Relaxed crystal structures

BaZnPtTe3 (P4/nmm), relaxed in r2SCAN:
{"group": "P4/nmm", "origin": 2, "cell": {"a": 4.894, "c": 15.725}, "sites": [["Ba", "2c", 0.25, 0.25, 0.3094], ["Zn", "2a", 0.75, 0.25, 0], ["Pt", "2c", 0.25, 0.25, 0.5681], ["Te", "2b", 0.75, 0.25, 0.5], ["Te", "2c", 0.25, 0.25, 0.0811], ["Te", "2c", 0.25, 0.25, 0.7402]]}

BaZnPtTe3 (P21/m), relaxed in r2SCAN:
{"group": "P2_1/m", "cell": {"a": 4.699, "b": 9.432, "c": 7.942, "beta": 95.95}, "sites": [["Ba", "2e", 0.7665, 0.25, 0.5235], ["Zn", "2e", 0.6212, 0.25, 0.9465], ["Pt", "2a", 0, 0, 0], ["Te", "2e", 0.1867, 0.25, 0.1382], ["Te", "4f", 0.3147, 0.042, 0.7451]]}

BaPtTe2 (Cmcm), relaxed in r2SCAN:
{"group": "Cmcm", "cell": {"a": 7.706, "b": 11.88, "c": 6.002}, "sites": [["Ba", "4c", 0, 0.3575, 0.25], ["Pt", "4a", 0, 0, 0], ["Te", "8g", 0.2343, 0.1049, 0.25]]}

BaZnPtTe3 (Pmn21), relaxed in r2SCAN:
{"group": "Pmn2_1", "cell": {"a": 4.128, "b": 7.729, "c": 11.48}, "sites": [["Ba", "2a", 0, 0.4598, 0.97], ["Zn", "2a", 0, 0.0992, 0.7647], ["Pt", "2a", 0, 0.9707, -0.0279], ["Te", "2a", 0, 0.6843, 0.2397], ["Te", "2a", 0, 0.1921, 0.3741], ["Te", "2a", 0, 0.8814, 0.583]]}

BaPtTe2 (P4/mbm), relaxed in r2SCAN:
{"group": "P4/mbm", "cell": {"a": 7.837, "c": 4.067}, "sites": [["Ba", "2a", 0, 0, 0], ["Pt", "2d", 0, 0.5, 0], ["Te", "4h", 0.1539, 0.6539, 0.5]]}

BaZnPtTe3 (Cmc21), relaxed in r2SCAN:
{"group": "Cmc2_1", "cell": {"a": 4.113, "b": 23.663, "c": 7.439}, "sites": [["Ba", "4a", 0, 0.5889, 0], ["Pt", "4a", 0, 0.5777, 0.4866], ["Zn", "4a", 0, 0.233, 0.4691], ["Te", "4a", 0, 0.1327, 0.6286], ["Te", "4a", 0, 0.026, 0.3303], ["Te", "4a", 0, 0.2125, 0.1163]]}

BaZnPtTe3 (Pmc21), relaxed in r2SCAN:
{"group": "Pmc2_1", "cell": {"a": 4.13, "b": 70.711, "c": 7.443}, "sites": [["Ba", "2b", 0.5, 0.0283, 0.4873], ["Pt", "2b", 0.5, 0.0284, 0.9873], ["Te", "2a", 0, 0.0106, 0.1383], ["Te", "2a", 0, 0.0461, 0.8363], ["Ba", "2b", 0.5, 0.0851, 0.9874], ["Pt", "2b", 0.5, 0.085, 0.4874], ["Te", "2a", 0, 0.0673, 0.3364], ["Te", "2a", 0, 0.1028, 0.6384], ["Ba", "2b", 0.5, 0.1417, 0.4877], ["Pt", "2b", 0.5, 0.1418, 0.9874], ["Te", "2a", 0, 0.124, 0.1384], ["Te", "2a", 0, 0.1595, 0.8366], ["Ba", "2b", 0.5, 0.1985, 0.9881], ["Pt", "2b", 0.5, 0.1984, 0.4872], ["Te", "2a", 0, 0.1807, 0.336], ["Te", "2a", 0, 0.216, 0.6386], ["Ba", "2b", 0.5, 0.2547, 0.49], ["Pt", "2b", 0.5, 0.2557, 0.9866], ["Te", "2a", 0, 0.2376, 0.1355], ["Te", "2a", 0, 0.2736, 0.8368], ["Ba", "2b", 0.5, 0.3132, 0.0011], ["Pt", "2b", 0.5, 0.3094, 0.4897], ["Te", "2a", 0, 0.2928, 0.3295], ["Te", "2a", 0, 0.3274, 0.6344], ["Zn", "2a", 0, 0.361, 0.474], ["Te", "2a", 0, 0.3558, 0.1213], ["Zn", "2b", 0.5, 0.3754, 0.9927], ["Te", "2b", 0.5, 0.3777, 0.6251], ["Zn", "2b", 0.5, 0.4122, 0.4887], ["Te", "2b", 0.5, 0.4104, 0.1244], ["Zn", "2a", 0, 0.4288, 0.9894], ["Te", "2a", 0, 0.4303, 0.6246], ["Zn", "2a", 0, 0.465, 0.4887], ["Te", "2a", 0, 0.4637, 0.1241], ["Zn", "2b", 0.5, 0.482, 0.9889], ["Te", "2b", 0.5, 0.4832, 0.6242]]}

BaZnPtTe3 (Pnma), relaxed in r2SCAN:
{"group": "Pnma", "cell": {"a": 7.827, "b": 4.122, "c": 23.309}, "sites": [["Ba", "4c", 0.6933, 0.75, 0.1646], ["Pt", "4c", 0.1822, 0.75, 0.1727], ["Zn", "4c", 0.146, 0.25, 0.0254], ["Te", "4c", 0.3283, 0.25, 0.1195], ["Te", "4c", 1.0252, 0.25, 0.2222], ["Te", "4c", 0.8079, 0.25, 0.0444]]}

BaZnPtTe3 (Pmn21), relaxed in r2SCAN:
{"group": "Pmn2_1", "cell": {"a": 4.133, "b": 13.626, "c": 6.396}, "sites": [["Ba", "2a", 0, 0.1762, 0.25], ["Pt", "2a", 0, 0.8276, 0.2744], ["Zn", "2a", 0, 0.4442, 1.0166], ["Te", "2a", 0, 0.0501, 0.7528], ["Te", "2a", 0, 0.2946, 0.7407], ["Te", "2a", 0, 0.5941, 0.7574]]}

BaZnPtTe3 (P2/m), relaxed in r2SCAN:
{"group": "P2/m", "cell": {"a": 23.716, "b": 4.114, "c": 7.431, "beta": 90}, "sites": [["Ba", "1b", 0, 0.5, 0], ["Pt", "1f", 0, 0.5, 0.5], ["Te", "2m", 0.0523, 0, 0.6493], ["Zn", "2m", 0.1515, 0, 0.4814], ["Te", "2m", 0.1262, 0, 0.1312], ["Zn", "2n", 0.1808, 0.5, 0.9837], ["Te", "2n", 0.2049, 0.5, 0.6316], ["Te", "2n", 0.2811, 0.5, 0.1459], ["Ba", "2m", 0.3284, 0, 0.5099], ["Pt", "2m", 0.3354, 0, 1.0023], ["Te", "2n", 0.3864, 0.5, 0.8451], ["Te", "2n", 0.4458, 0.5, 0.3512], ["Ba", "1d", 0.5, 0, 0], ["Pt", "1g", 0.5, 0, 0.5]]}

BaZnPtTe3 (Pnma), relaxed in r2SCAN:
{"group": "Pnma", "cell": {"a": 7.899, "b": 4.082, "c": 22.905}, "sites": [["Ba", "4c", 0.3277, 0.25, 0.1642], ["Pt", "4c", 0.8259, 0.25, 0.1615], ["Zn", "4c", -0.0355, 0.25, 0.0592], ["Te", "4c", -0.0219, 0.75, 0.2163], ["Te", "4c", 0.675, 0.75, 0.1086], ["Te", "4c", 0.1829, 0.75, 0.0473]]}

ZnTe (Pnma), relaxed in r2SCAN:
{"group": "Pnma", "cell": {"a": 7.1, "b": 4.429, "c": 7.51}, "sites": [["Zn", "4c", 0.1328, 0.25, 0.6099], ["Te", "4c", 0.7575, 0.25, 0.5602]]}

BaZnPtTe3 (Pnma), relaxed in r2SCAN:
{"group": "Pnma", "cell": {"a": 9.453, "b": 4.168, "c": 20.074}, "sites": [["Ba", "4c", 0.174, 0.75, 0.107], ["Pt", "4c", 0.4523, 0.75, 0.222], ["Zn", "4c", 0.7383, 0.25, 0.1], ["Te", "4c", 0.4739, 0.25, 0.139], ["Te", "4c", 0.9344, 0.25, 0.197], ["Te", "4c", 0.8232, 0.75, 0.0334]]}
